Relaxed structures from a DFT study of the CsCl-type NiAl(110) / 6 atomic planes of Ta-terminated anti-CdI2-type Ta2N(0001) / CsCl-type NiAl(110) junction

They can include metastable forms and reference structures, such as a clean host or a free molecule. Learned potentials proposed many of the starting structures, and made any amorphous part.

One of the parted halves (40 Al, 22 N, 40 Ni and 44 Ta atoms), relaxed in r2SCAN with the first 32 atoms held:
146
Lattice="8.1108 0 0 0.1936 11.3259 0 0 0 42" pbc="T T F"
Ni 2.028 0 6.5
Ni 6.083 0 6.5
Al 0.024 1.416 6.5
Al 4.08 1.416 6.5
Ni 2.076 2.831 6.5
Ni 6.132 2.831 6.5
Al 0.073 4.247 6.5
Al 4.128 4.247 6.5
Ni 2.125 5.663 6.5
Ni 6.18 5.663 6.5
Al 0.121 7.079 6.5
Al 4.176 7.079 6.5
Ni 2.173 8.494 6.5
Ni 6.228 8.494 6.5
Al 0.169 9.91 6.5
Al 4.225 9.91 6.5
Ni 0 0 8.535
Ni 4.055 0 8.535
Al 2.052 1.416 8.535
Al 6.107 1.416 8.535
Ni 0.048 2.831 8.535
Ni 4.104 2.831 8.535
Al 2.1 4.247 8.535
Al 6.156 4.247 8.535
Ni 0.097 5.663 8.535
Ni 4.152 5.663 8.535
Al 2.149 7.079 8.535
Al 6.204 7.079 8.535
Ni 0.145 8.494 8.535
Ni 4.201 8.494 8.535
Al 2.197 9.91 8.535
Al 6.253 9.91 8.535
Ni 2.069 2.779 10.524
Al 4.139 4.217 10.537
Al 8.175 4.247 10.54
Ni 2.124 5.673 10.512
Al 4.189 7.091 10.546
Al 8.223 7.118 10.541
Ni 2.187 8.547 10.526
Al 4.089 1.399 10.589
Al 8.132 1.392 10.575
Ni 6.157 2.808 10.594
Ni 6.178 5.672 10.608
Ni 6.209 8.519 10.603
Al 4.234 9.926 10.589
Al 8.275 9.916 10.592
Ni 2.222 11.316 10.586
Ni 6.282 11.32 10.581
Al 2.088 4.175 12.466
Ni 4.126 5.622 12.5
Ni 0.124 5.731 12.502
Al 2.172 7.167 12.48
Al 2.044 1.393 12.645
Ni 4.114 2.808 12.601
Ni 8.151 2.823 12.564
Al 6.146 4.263 12.632
Ni 0.145 8.522 12.635
Ni 4.228 8.496 12.611
Al 6.089 1.417 12.678
Al 6.225 7.064 12.663
Al 2.213 9.919 12.67
Al 6.274 9.909 12.701
Ni 0.201 11.314 12.653
Ni 4.247 11.315 12.665
Ni 2.14 5.675 14.228
Al 0.122 4.411 14.474
Al 4.192 6.873 14.544
Al 8.008 1.56 14.63
Ni 1.904 2.855 14.639
Al 3.95 4.187 14.617
Al 4.029 1.415 14.687
Al 0.313 7.124 14.669
Ni 2.37 8.45 14.687
Al 4.393 9.793 14.676
Al 8.264 9.932 14.715
Ni 6.082 3.02 14.788
Ni 2.198 11.311 14.794
Ni 6.1 0.094 14.854
Ni 6.223 5.609 14.855
Ni 6.28 8.224 14.874
Ta 2.052 5.669 16.728
Ta 7.916 3.527 16.935
Ta 0.504 0.481 16.997
Ta 5.696 1.578 16.972
Ta 2.797 2.6 16.952
Ta 5.036 4.665 17.018
Ta 4.26 7.883 16.991
Ta 1.352 8.81 16.968
Ta 6.496 9.828 16.968
Ta 3.617 10.928 16.994
Ta 7.198 6.705 17.055
N 6.862 0.214 18.242
N 1.043 2.253 18.213
N 6.182 3.286 18.245
N 3.226 4.351 18.199
N 0.364 5.34 18.157
N 5.415 6.447 18.2
N 2.529 7.375 18.182
N 7.734 8.468 18.218
N 3.962 1.249 18.297
N 4.808 9.536 18.284
N 1.89 10.498 18.251
Ta 1.503 4.023 19.441
Ta 6.691 5.022 19.448
Ta 3.735 6.069 19.436
Ta 2.193 0.919 19.489
Ta 7.387 1.948 19.47
Ta 4.444 2.976 19.485
Ta 0.823 7.078 19.46
Ta 5.999 8.104 19.473
Ta 3.056 9.153 19.462
Ta 8.243 10.163 19.486
Ta 5.331 11.199 19.513
Ta 0.427 0.582 21.826
Ta 5.603 1.614 21.826
Ta 2.673 2.636 21.815
Ta 7.851 3.672 21.809
Ta 4.915 4.698 21.809
Ta 1.983 5.722 21.812
Ta 7.159 6.76 21.809
Ta 4.23 7.788 21.814
Ta 1.302 8.811 21.824
Ta 6.48 9.851 21.839
Ta 3.548 10.873 21.829
N 6.8 0.24 23.049
N 3.86 1.277 23.04
N 0.93 2.303 23.032
N 6.115 3.337 23.032
N 3.177 4.36 23.03
N 0.249 5.389 23.025
N 5.425 6.421 23.029
N 2.495 7.439 23.035
N 7.676 8.468 23.04
N 4.74 9.501 23.045
N 1.808 10.536 23.043
Ta 2.129 0.933 24.267
Ta 7.311 1.964 24.261
Ta 4.375 2.997 24.258
Ta 1.445 4.02 24.259
Ta 6.624 5.051 24.251
Ta 3.692 6.076 24.259
Ta 0.757 7.102 24.257
Ta 5.937 8.132 24.264
Ta 3.007 9.158 24.261
Ta 8.189 10.194 24.266
Ta 5.252 11.227 24.263

One of the parted halves (40 Al and 40 Ni atoms), relaxed in r2SCAN with the first 32 atoms held:
80
Lattice="8.1108 0 0 0.1936 11.3259 0 0 0 42" pbc="T T F"
Ni 0.982 0.747 32.743
Ni 5.038 0.747 32.743
Al 3.034 2.163 32.743
Al 7.089 2.163 32.743
Ni 1.031 3.579 32.743
Ni 5.086 3.579 32.743
Al 3.082 4.994 32.743
Al 7.138 4.994 32.743
Ni 1.079 6.41 32.743
Ni 5.134 6.41 32.743
Al 3.131 7.826 32.743
Al 7.186 7.826 32.743
Ni 1.127 9.242 32.743
Ni 5.183 9.242 32.743
Al 3.179 10.657 32.743
Al 7.235 10.657 32.743
Ni 3.01 0.747 34.778
Ni 7.065 0.747 34.778
Al 1.006 2.163 34.778
Al 5.062 2.163 34.778
Ni 3.058 3.579 34.778
Ni 7.114 3.579 34.778
Al 1.055 4.994 34.778
Al 5.11 4.994 34.778
Ni 3.107 6.41 34.778
Ni 7.162 6.41 34.778
Al 1.103 7.826 34.778
Al 5.159 7.826 34.778
Ni 3.155 9.242 34.778
Ni 7.21 9.242 34.778
Al 1.152 10.657 34.778
Al 5.207 10.657 34.778
Al 1.005 2.163 26.568
Al 5.06 2.162 26.569
Al 1.053 4.994 26.568
Al 5.108 4.994 26.568
Al 1.102 7.825 26.569
Al 5.157 7.826 26.568
Al 1.15 10.657 26.568
Al 5.205 10.657 26.568
Ni 3.008 0.747 26.749
Ni 7.063 0.746 26.749
Ni 3.056 3.579 26.749
Ni 7.112 3.578 26.749
Ni 3.105 6.409 26.749
Ni 7.16 6.41 26.749
Ni 3.153 9.241 26.749
Ni 7.209 9.242 26.748
Ni 0.981 0.747 28.699
Ni 5.036 0.746 28.699
Al 3.033 2.162 28.674
Al 7.088 2.162 28.673
Ni 1.029 3.578 28.699
Ni 5.084 3.578 28.699
Al 3.081 4.994 28.674
Al 7.136 4.994 28.673
Ni 1.078 6.409 28.699
Ni 5.133 6.41 28.699
Al 3.129 7.826 28.674
Al 7.185 7.826 28.673
Ni 1.126 9.242 28.699
Ni 5.181 9.241 28.699
Al 3.178 10.657 28.674
Al 7.233 10.657 28.673
Ni 3.01 0.747 30.708
Ni 7.065 0.747 30.708
Al 1.006 2.163 30.716
Al 5.061 2.163 30.716
Ni 3.058 3.578 30.708
Ni 7.113 3.579 30.708
Al 1.055 4.994 30.716
Al 5.11 4.994 30.716
Ni 3.107 6.41 30.708
Ni 7.162 6.41 30.707
Al 1.103 7.826 30.716
Al 5.158 7.826 30.716
Ni 3.155 9.242 30.708
Ni 7.21 9.24 30.707
Al 1.151 10.657 30.716
Al 5.207 10.657 30.716
